Relaxed structures: F-43m TiNiSn(110) on Pnma GeS(001)

3 cells of TiNiSn(110) on 2 of GeS(001), with [1-1-2] along [010]; the film is strained by +3.0% and −0.2% in the plane and −1.1% along its normal. The learned potential PET-MAD placed the film on the substrate, for up to three pairs of terminations. DFT then relaxed up to 6 Å on each side of the interface, with the rest of the substrate held and the rest of the film rigid, and the same atoms of each slab alone.

The strained slab of F-43m TiNiSn(110) alone (33 Ni, 33 Sn and 33 Ti atoms), relaxed in r2SCAN+rVV10:
99
Lattice="7.2042 0 0 0 10.5188 0 0 0 34.56" pbc="T T F"
Sn 4.545 0.217 6.844
Sn 6.946 3.723 6.844
Sn 2.143 7.23 6.844
Ni 7.001 1.084 7.13
Ti 2.145 2.004 7.131
Ni 2.198 4.59 7.13
Ti 4.546 5.51 7.131
Ni 4.599 8.096 7.13
Ti 6.947 9.017 7.131
Ni 3.4 1.116 9.028
Ti 5.845 1.938 8.995
Ni 5.802 4.622 9.028
Ti 1.042 5.444 8.995
Ni 0.999 8.129 9.028
Ti 3.444 8.951 8.995
Sn 1.055 0.164 9.089
Sn 3.456 3.67 9.089
Sn 5.857 7.176 9.089
Sn 4.624 0.186 11.086
Ni 7.026 1.093 11.111
Ti 2.213 1.961 11.109
Sn 7.025 3.692 11.086
Ni 2.223 4.6 11.111
Ti 4.614 5.467 11.109
Sn 2.223 7.199 11.086
Ni 4.625 8.106 11.111
Ti 7.015 8.973 11.109
Sn 1.03 0.181 13.157
Ni 3.425 1.091 13.158
Ti 5.827 1.953 13.158
Sn 3.432 3.687 13.157
Ni 5.826 4.598 13.158
Ti 1.024 5.459 13.158
Sn 5.833 7.193 13.157
Ni 1.024 8.104 13.158
Ti 3.426 8.966 13.158
Sn 4.633 0.181 15.219
Ni 7.027 1.091 15.22
Ti 2.225 1.953 15.219
Sn 7.034 3.687 15.219
Ni 2.224 4.598 15.22
Ti 4.627 5.459 15.219
Sn 2.231 7.193 15.219
Ni 4.626 8.104 15.22
Ti 7.028 8.966 15.219
Sn 1.03 0.181 17.28
Ni 3.425 1.091 17.281
Ti 5.827 1.953 17.281
Sn 3.432 3.687 17.28
Ni 5.826 4.598 17.281
Ti 1.024 5.459 17.281
Sn 5.833 7.193 17.28
Ni 1.024 8.104 17.281
Ti 3.426 8.966 17.281
Sn 4.633 0.181 19.342
Ni 7.027 1.091 19.342
Ti 2.225 1.953 19.342
Sn 7.034 3.687 19.342
Ni 2.224 4.598 19.342
Ti 4.627 5.459 19.342
Sn 2.231 7.193 19.342
Ni 4.626 8.104 19.342
Ti 7.028 8.966 19.342
Sn 1.03 0.181 21.403
Ni 3.425 1.091 21.404
Ti 5.827 1.953 21.403
Sn 3.432 3.687 21.403
Ni 5.826 4.598 21.404
Ti 1.024 5.459 21.403
Sn 5.833 7.193 21.403
Ni 1.024 8.104 21.404
Ti 3.426 8.966 21.403
Ni 7.029 1.094 23.446
Ti 2.231 1.948 23.442
Ni 2.226 4.6 23.446
Ti 4.632 5.454 23.442
Ni 4.628 8.106 23.446
Ti 7.034 8.96 23.442
Sn 4.637 0.179 23.461
Sn 7.039 3.685 23.461
Sn 2.236 7.192 23.461
Sn 1.046 0.169 25.476
Ni 3.42 1.097 25.515
Ti 5.836 1.952 25.544
Sn 3.447 3.675 25.476
Ni 5.822 4.603 25.515
Ti 1.033 5.458 25.544
Sn 5.849 7.181 25.476
Ni 1.019 8.109 25.515
Ti 3.434 8.964 25.544
Ni 6.983 1.115 27.44
Ti 2.145 2.011 27.421
Ni 2.18 4.621 27.44
Ti 4.546 5.518 27.421
Ni 4.581 8.127 27.44
Ti 6.947 9.024 27.421
Sn 4.587 0.199 27.682
Sn 6.988 3.705 27.682
Sn 2.185 7.211 27.682
